Relaxed structures: I-42d CaGeN2(001) on P-4m2 Ga2AsP(001) [zincblende (100)]

1 cell of CaGeN2(001) on 2 of Ga2AsP(001), with [010] along [110]; the film is strained by +1.8% and +1.8% in the plane and −2.6% along its normal. The learned potential PET-MAD placed the film on the substrate, for up to three pairs of terminations. DFT then relaxed up to 6 Å on each side of the interface, with the rest of the substrate held and the rest of the film rigid, and the same atoms of each slab alone.

The interface (8 As, 11 Ca, 16 Ga, 11 Ge, 22 N and 8 P atoms), relaxed in r2SCAN+rVV10:
76
Lattice="3.9122 3.9122 0 -3.9122 3.9122 0 0 0 53.76" pbc="T T F"
Ga -1.956 3.915 6.814
As 0.32 3.918 6.927
As 3.59 3.916 6.932
Ga -0.001 1.961 8.455
Ga 0.001 5.872 8.459
P -1.954 1.963 9.832
P -1.957 5.862 9.832
Ga -1.956 3.912 11.163
Ga 1.956 3.912 11.163
As 0 0 12.602
As 0 3.912 12.602
Ga 0 1.956 14.041
Ga 0 5.868 14.041
P -1.956 1.956 15.383
P 1.956 1.956 15.383
Ga -1.956 3.912 16.724
Ga 1.956 3.912 16.724
As 0 0 18.163
As 0 3.912 18.163
Ga 0 1.956 19.602
Ga 0 5.868 19.602
P -1.956 1.956 20.944
P 1.956 1.956 20.944
Ga -1.964 3.92 22.299
Ga 1.963 3.906 22.263
As 0.025 3.922 23.703
As 3.884 3.935 23.723
Ga -0.011 5.872 25.145
Ga 0.001 1.995 25.169
P -1.964 5.562 26.442
P -1.983 2.077 26.588
Ga 2.217 3.786 27.121
N 2.68 3.925 28.91
Ge 2.149 5.644 29.203
Ca -1.847 5.699 29.317
N -0.252 2.374 30.055
N 0.545 5.656 30.145
Ge 0.097 3.986 30.909
Ca 3.853 3.898 30.999
N -1.622 4.372 31.612
N 1.595 3.672 31.964
Ca -1.938 2.032 32.596
Ge 1.967 1.986 32.663
N 0.339 1.619 33.504
N -0.288 6.189 33.507
Ge -3.867 3.911 34.379
Ca 0.044 3.912 34.379
N -2.229 3.596 35.242
N 2.32 4.228 35.243
Ge -1.912 1.955 36.101
Ca -1.911 5.868 36.1
N -0.271 2.273 36.961
N 0.36 5.55 36.961
Ca -3.868 3.912 37.821
Ge 0.045 3.911 37.821
N 1.683 3.596 38.685
N -1.592 4.228 38.685
Ca -1.911 1.956 39.543
Ge -1.912 5.867 39.543
N 0.36 1.638 40.403
N -0.271 6.185 40.404
Ge -3.867 3.911 41.264
Ca 0.044 3.912 41.264
N 2.312 4.226 42.091
N -2.243 3.59 42.161
Ge 1.979 5.833 42.982
Ca -1.927 5.88 42.985
N 0.318 5.469 43.758
N -0.353 2.228 43.944
Ca -3.757 3.892 44.703
Ge 0.025 3.884 44.715
N 1.646 3.554 45.553
N -1.572 4.319 45.611
Ge -1.402 6.015 46.32
Ca -1.885 1.93 46.543
N 0.06 6.71 46.947

The strained slab of I-42d CaGeN2(001) alone (11 Ca, 11 Ge and 22 N atoms), relaxed in r2SCAN+rVV10:
44
Lattice="3.9122 3.9122 0 -3.9122 3.9122 0 0 0 32" pbc="T T F"
N 2.821 3.899 6.896
Ca -1.933 5.837 7.284
Ge 2.152 5.382 7.501
N 0.46 5.553 8.232
N -0.298 2.32 8.26
Ge 0.023 3.941 9.102
Ca 0.01 7.725 9.121
N -1.641 4.317 9.869
N 1.598 3.648 10.077
Ca -1.91 1.98 10.828
Ge 1.963 1.983 10.835
N 0.353 1.643 11.722
N -0.282 6.199 11.663
Ge -3.869 3.913 12.554
Ca 0.042 3.913 12.554
N -2.231 3.597 13.417
N 2.318 4.229 13.418
Ge -1.914 1.956 14.276
Ca -1.913 5.869 14.276
N -0.273 2.274 15.136
N 0.358 5.551 15.136
Ca -3.87 3.913 15.996
Ge 0.043 3.913 15.997
N 1.681 3.597 16.86
N -1.594 4.229 16.86
Ca -1.913 1.957 17.718
Ge -1.914 5.869 17.718
N 0.358 1.639 18.578
N -0.273 6.186 18.579
Ge -3.869 3.913 19.439
Ca 0.042 3.913 19.439
N -2.245 3.591 20.337
N 2.31 4.227 20.267
Ge 1.977 5.835 21.157
Ca -1.929 5.881 21.16
N 0.316 5.47 21.934
N -0.355 2.229 22.119
Ca -3.759 3.893 22.878
Ge 0.023 3.885 22.89
N 1.644 3.555 23.728
N -1.574 4.32 23.786
Ge -1.404 6.016 24.495
Ca -1.887 1.931 24.718
N 0.058 6.712 25.123

The interface (8 As, 11 Ca, 16 Ga, 11 Ge, 22 N and 8 P atoms), relaxed in r2SCAN+rVV10:
76
Lattice="3.9122 3.9122 0 -3.9122 3.9122 0 0 0 53.76" pbc="T T F"
Ga -0.003 5.868 6.78
P -1.734 1.958 6.894
P 1.727 1.96 6.897
Ga -1.958 3.914 8.323
Ga 1.952 3.914 8.326
As -0.003 0.003 9.785
As -0.002 3.91 9.787
Ga 0 1.956 11.21
Ga 0 5.868 11.21
P -1.956 1.956 12.552
P 1.956 1.956 12.552
Ga -1.956 3.912 13.893
Ga 1.956 3.912 13.893
As 0 0 15.332
As 0 3.912 15.332
Ga 0 1.956 16.771
Ga 0 5.868 16.771
P -1.956 1.956 18.113
P 1.956 1.956 18.113
Ga -1.956 3.912 19.454
Ga 1.956 3.912 19.454
As 0 0 20.893
As 0 3.912 20.893
Ga 0.006 1.952 22.306
Ga -0.009 5.875 22.345
P -1.926 1.97 23.653
P 1.922 1.98 23.672
Ga -1.974 3.921 24.997
Ga 1.969 3.956 25.022
As -0.004 7.433 26.402
As -0.026 4.105 26.533
Ga 0.274 1.83 27.115
N 0.681 1.967 28.925
Ge 0.154 3.68 29.241
Ca 0.064 7.663 29.343
N 1.662 4.317 30.105
N -1.455 3.694 30.175
Ge -1.902 2.025 30.943
Ca 1.86 1.936 31.025
N 0.293 6.326 31.646
N -0.399 1.714 31.992
Ca -0.018 3.985 32.626
Ge -0.027 0.029 32.695
N 2.258 3.577 33.541
N -2.282 4.232 33.538
Ca -1.949 1.955 34.41
Ge -1.948 5.866 34.41
N 0.326 2.27 35.274
N -0.311 5.551 35.273
Ca -3.904 3.91 36.132
Ge 0.007 3.91 36.132
N -1.633 3.593 36.992
N 1.648 4.228 36.992
Ge -1.948 1.954 37.853
Ca -1.949 5.867 37.852
N -0.311 1.638 38.716
N 0.326 6.182 38.716
Ge -3.905 3.91 39.574
Ca 0.008 3.91 39.574
N 2.279 3.593 40.434
N -2.264 4.228 40.435
Ca -1.949 1.955 41.295
Ge -1.948 5.866 41.295
N 0.319 2.268 42.122
N -0.324 5.545 42.192
Ca -0.008 0.01 43.016
Ge -0.014 3.876 43.013
N -1.675 3.512 43.79
N 1.566 4.183 43.975
Ca -1.838 5.846 44.734
Ge 1.944 5.838 44.746
N -0.348 1.596 45.584
N 0.347 6.274 45.642
Ge -3.395 4.058 46.351
Ca 0.034 3.885 46.574
N -1.934 4.753 46.978
